Relaxed crystal structures

Cs2AgF6 (I4/mmm), relaxed in r2SCAN:
{"group": "I4/mmm", "cell": {"a": 6.25, "c": 9.512}, "sites": [["Cs", "4d", 0, 0.5, 0.25], ["Ag", "2a", 0, 0, 0], ["F", "8h", 0.218, 0.218, 0], ["F", "4e", 0, 0, 0.2205]]}

CsAgF5 (P4/nmm), relaxed in r2SCAN:
{"group": "P4/nmm", "origin": 1, "cell": {"a": 7.928, "c": 4.195}, "sites": [["Cs", "2a", 0, 0, 0], ["Ag", "2c", 0, 0.5, 0.2649], ["F", "2c", 0, 0.5, -0.235], ["F", "8j", 0.1701, 0.6701, 0.2633]]}

K2Ag2F9 (C2/m), relaxed in r2SCAN:
{"group": "C2/m", "cell": {"a": 8.186, "b": 11.424, "c": 6.075, "beta": 134.15}, "sites": [["K", "4g", 0, 0.2434, 0], ["Ag", "2c", 0, 0, 0.5], ["Ag", "2d", 0, 0.5, 0.5], ["F", "8j", 0.644, 0.119, 0.4603], ["F", "8j", 0.8407, 0.1157, 0.1816], ["F", "2a", 0, 0, 0]]}

CsAgF5 (P21), relaxed in r2SCAN:
{"group": "P2_1", "cell": {"a": 8.836, "b": 5.223, "c": 6.361, "beta": 119.36}, "sites": [["Cs", "2a", 0.3249, 0.5, 0.6276], ["Ag", "2a", 0.1651, 0.1181, 0.0139], ["F", "2a", 0.0137, 0.2883, 0.1173], ["F", "2a", 0.3134, 0.9586, -0.0906], ["F", "2a", 0.3324, 0.4231, 0.1305], ["F", "2a", 0.301, -0.0214, 0.3299], ["F", "2a", 0.0317, 0.2584, 0.7001]]}

CsAgF5 (P21), relaxed in PBEsol:
{"group": "P2_1", "cell": {"a": 8.866, "b": 5.675, "c": 6.109, "beta": 118.75}, "sites": [["Cs", "2a", 0.3091, 0.5, 0.6213], ["Ag", "2a", 0.1734, 0.0495, 0.0389], ["F", "2a", 0.0082, 0.2907, 0.0577], ["F", "2a", 0.3329, 0.8147, 0.025], ["F", "2a", 0.3453, 0.3042, 0.1308], ["F", "2a", 0.2634, -0.0144, 0.3842], ["F", "2a", 0.0839, 0.1162, 0.6946]]}

AgRhF6 (P-1), relaxed in r2SCAN:
{"group": "P-1", "cell": {"a": 5.808, "b": 5.745, "c": 5.552, "alpha": 53.65, "beta": 52.58, "gamma": 51.12}, "sites": [["Rh", "1a", 0, 0, 0], ["Ag", "1h", 0.5, 0.5, 0.5], ["F", "2i", 0.7627, 0.0645, 0.4086], ["F", "2i", 0.3847, 0.7677, 0.0689], ["F", "2i", 0.0481, 0.3779, 0.7966]]}
